Relaxed surfaces of OSAs4Sn6 (Pm)

Miller indices refer to the conventional cell with roughly a = 12.8 Å, b = 3.9 Å, c = 5.7 Å, beta = 82.7°. A slab's termination, or an adsorbate's site, needn't be the most stable one. Unless it was free, the lattice is the bulk crystal's, which may come from another functional.

A (201) slab (12 As, 3 O, 3 S and 18 Sn atoms), relaxed in r2SCAN with the first 14 atoms held:
36
Lattice="3.9457 0 0 0 16.5967 0 0 0 27.7715" pbc="T T F"
As 0 3.669 11.586
Sn 0 15.169 11.739
As 1.973 7.326 12.365
Sn 1.973 2.161 12.727
As 1.973 13.183 13.254
Sn 0 5.837 13.512
As 0 0.148 14.05
O 0 10.155 13.979
Sn 1.973 9.179 14.439
Sn 0 12.08 14.797
S 1.973 3.415 15.066
Sn 1.973 15.284 15.222
As 0 7.12 16.032
Sn 0 2.024 16.186
As 0 0.738 7.322
As 1.973 4.251 7.952
Sn 1.973 15.825 8.284
Sn 0 2.811 8.97
As 1.973 9.937 9.224
O 0 6.822 9.63
As 0 13.578 9.569
Sn 1.973 5.838 10.049
Sn 0 8.709 10.521
S 1.973 0.024 10.742
Sn 1.973 12.16 10.659
As 1.973 10.748 16.801
Sn 1.973 5.597 17.186
As 1.973 16.585 17.738
Sn 0 9.19 17.895
O 0 13.54 18.217
As 0 3.56 18.53
Sn 1.973 12.633 18.795
Sn 0 15.421 19.228
S 1.973 6.728 19.597
Sn 1.973 2.057 19.653
Sn 0 5.376 20.644

A (20-1) slab (12 As, 3 O, 3 S and 18 Sn atoms), relaxed in r2SCAN with the first 14 atoms held:
36
Lattice="3.9457 0 0 0 18.0019 0 0 0 26.2491" pbc="T T F"
As 1.973 17.875 10.911
Sn 1.973 12.226 11.239
Sn 0 8.766 11.892
O 0 12.832 12.131
Sn 1.973 5.115 12.238
Sn 0 1.677 12.639
As 1.973 10.131 13.185
Sn 1.973 16.257 13.293
As 0 6.476 13.55
S 1.973 2.999 13.839
Sn 0 12.322 14.16
As 0 17.641 14.554
As 1.973 14.018 15.01
Sn 1.973 8.369 15.338
Sn 1.973 16.093 7.27
Sn 0 12.347 7.813
Sn 1.973 8.9 7.996
O 0 16.507 8.192
Sn 0 5.444 8.448
As 1.973 13.814 8.918
Sn 1.973 1.995 9.174
As 0 10.093 9.445
S 1.973 6.761 9.598
Sn 0 16.079 10.256
As 0 3.481 10.379
O 0 9.108 16.015
Sn 0 5.176 16.159
Sn 1.973 1.61 16.335
Sn 0 16.286 16.956
As 1.973 6.562 17.317
As 0 2.914 17.549
Sn 1.973 12.997 17.526
S 1.973 17.542 18.012
Sn 0 9.083 18.115
As 0 14.289 18.702
As 1.973 10.709 18.843

A (101) slab (8 As, 2 O, 2 S and 12 Sn atoms), relaxed in r2SCAN with the first 9 atoms held:
24
Lattice="3.9457 0 0 0 13.8771 0 0 0 24.4003" pbc="T T F"
Sn 0 11.177 10.632
S 1.973 8.385 11.328
Sn 0 6.708 11.943
O 0 1.241 12.457
Sn 1.973 0.169 12.581
As 1.973 4.342 12.741
As 0 11.585 13.43
Sn 0 2.802 13.85
Sn 1.973 9.791 14.028
Sn 1.973 12.34 7.154
O 0 13.452 7.299
As 1.973 2.523 8.023
As 0 9.924 8.31
Sn 0 0.943 8.833
Sn 1.973 8.146 8.755
As 0 5.855 9.268
Sn 1.973 4.258 9.95
As 1.973 12.908 9.986
As 0 7.351 14.707
As 1.973 0.881 15.207
Sn 1.973 5.593 15.315
Sn 0 13.047 15.883
S 1.973 10.112 16.644
Sn 0 8.517 17.254
